Relaxed point defects in NaCa2Mn2As3O12 (I41/acd)

Each is one defect in a periodic cell, named by the atoms that it adds and removes. Nearby atoms may have rearranged, and its site needn't be the most stable one. Unless it was free, the lattice is the bulk crystal's, which may come from another functional.

One O vacancy (As12Ca8Mn8Na4O47), relaxed in r2SCAN+U:
79
Lattice="6.2571 6.2571 -6.2737 6.2571 6.2571 6.2737 6.2571 -6.2571 6.2737" pbc="T T T"
O 7.395 3.884 -3.718
Ca 7.785 6.279 -3.086
O 9.852 5.149 -2.501
O 5.733 5.629 -1.997
Na 6.247 3.172 -1.586
O 8.758 2.639 -1.16
O 3.762 3.664 -1.219
O 8.269 6.648 -0.667
O 11.822 4.276 -0.562
As 9.527 7.831 -0.215
Ca 3.119 1.631 -0.077
Mn 0.011 0.006 -0.007
Mn 6.255 0.04 -0.016
As 9.397 1.571 -0.017
Ca 9.39 4.694 0.011
Mn 6.317 6.291 -0.007
Mn 12.501 6.267 -0.004
O 11.766 10.473 0.436
O 5.516 2.018 0.528
O 6.961 4.278 0.548
O 2.022 -0.426 0.645
O 8.263 0.48 0.653
O 10.53 6.656 0.682
O 10.047 2.625 1.133
Na 12.516 3.14 1.53
As 12.521 9.389 1.53
As 6.255 3.135 1.579
O 5.746 -0.577 1.983
O 12.025 0.645 1.986
O 13.093 5.611 1.976
O 9.842 -1.102 2.43
O 3.563 1.183 2.498
O 8.952 5.124 2.474
O 7.408 2.42 2.606
O 11.41 8.68 2.6
O 5.122 3.832 2.661
Mn 9.386 9.368 3.021
Mn 3.138 -3.103 3.12
As 4.672 0.044 3.131
Ca 7.774 0.018 3.141
As 10.938 0.011 3.122
Mn 9.426 3.139 3.12
As 7.871 6.27 3.12
Ca 11.023 6.284 3.055
As 14.137 6.258 3.133
O 7.404 -2.406 3.614
O 11.426 3.852 3.627
O 13.736 2.462 3.688
O 9.844 1.14 3.788
O 15.236 5.118 3.81
O 8.968 7.399 3.779
O 5.724 0.707 4.281
O 6.807 5.632 4.276
O 13.062 6.899 4.265
As 6.272 -3.119 4.668
Na 6.457 3.213 4.678
As 12.55 3.163 4.7
O 8.788 3.655 5.115
O 8.269 -0.419 5.57
O 10.53 5.828 5.581
O 16.776 6.717 5.601
O 6.986 -4.262 5.712
O 11.825 2.017 5.723
O 13.24 4.31 5.75
As 9.409 -1.518 6.206
Ca 9.419 1.627 6.266
As 9.411 4.735 6.262
Ca 15.604 4.693 6.318
O 7.011 1.998 6.78
O 10.535 -0.446 6.911
O 8.765 -2.598 7.348
O 15.099 2.62 7.297
O 10.048 3.665 7.407
Na 12.562 3.114 7.814
O 13.044 0.66 8.271
O 8.981 1.127 8.75
Mn 9.375 -3.067 9.285
Ca 11.034 0.027 9.416
O 11.384 2.418 9.91
